Relaxed structures from a DFT study of the aqueous cleavage of the Ge-H bond of Ge(SiH3)3-H (a cluster model of SiGe) by HF; 3 further explicit waters

They can include metastable forms and fragments. Learned potentials proposed many of the starting structures.

The reactants' complex (1 F, 1 Ge, 17 H, 3 O and 3 Si atoms, singlet), relaxed in B3LYP-D4 in a continuum of water:
25
pbc="F F F"
Si 1.725 1.162 -2.568
Ge 2.243 0.245 -0.42
Si 1.913 -2.123 -0.452
Si 1.016 1.408 1.271
H 3.748 0.493 -0.149
F -2.467 -0.169 2.805
O -0.981 -1.438 1.388
O -3.505 1.144 0.562
O -1.928 -0.549 -0.943
H 1.995 2.623 -2.606
H 2.519 0.505 -3.639
H 0.281 0.946 -2.856
H 0.599 -2.47 -1.049
H 1.995 -2.702 0.913
H 2.977 -2.744 -1.286
H 1.582 2.776 1.414
H 1.117 0.723 2.585
H -0.413 1.537 0.896
H -1.263 -1.184 0.463
H -1.831 -0.738 2.239
H -1.111 -2.397 1.454
H -3.206 0.8 1.428
H -3.218 2.07 0.549
H -1.286 -0.056 -1.477
H -2.501 0.139 -0.522

The products' complex (1 F, 1 Ge, 17 H, 3 O and 3 Si atoms, singlet), relaxed in B3LYP-D4 in a continuum of water:
25
pbc="F F F"
Si 1.229 1.408 -0.897
Ge -0.895 0.304 -0.903
Si -2.757 1.521 -0.011
Si -0.926 -2.067 -0.53
H -0.992 3.829 -1.827
F -1.29 0.287 -2.73
O 1.587 -1.349 2.426
O -0.35 0.417 1.72
O 3.133 -2.192 0.302
H 1.151 2.655 -0.095
H 1.623 1.754 -2.288
H 2.267 0.523 -0.312
H -3.65 1.96 -1.115
H -3.533 0.657 0.914
H -2.28 2.716 0.729
H -1.138 -2.39 0.902
H -2.035 -2.65 -1.33
H 0.353 -2.676 -0.981
H -1.147 3.377 -2.42
H 1.169 -2.14 2.799
H 2.123 -1.679 1.665
H 0.375 -0.205 1.987
H -0.085 1.282 2.068
H 3.48 -3.09 0.425
H 2.589 -2.251 -0.5
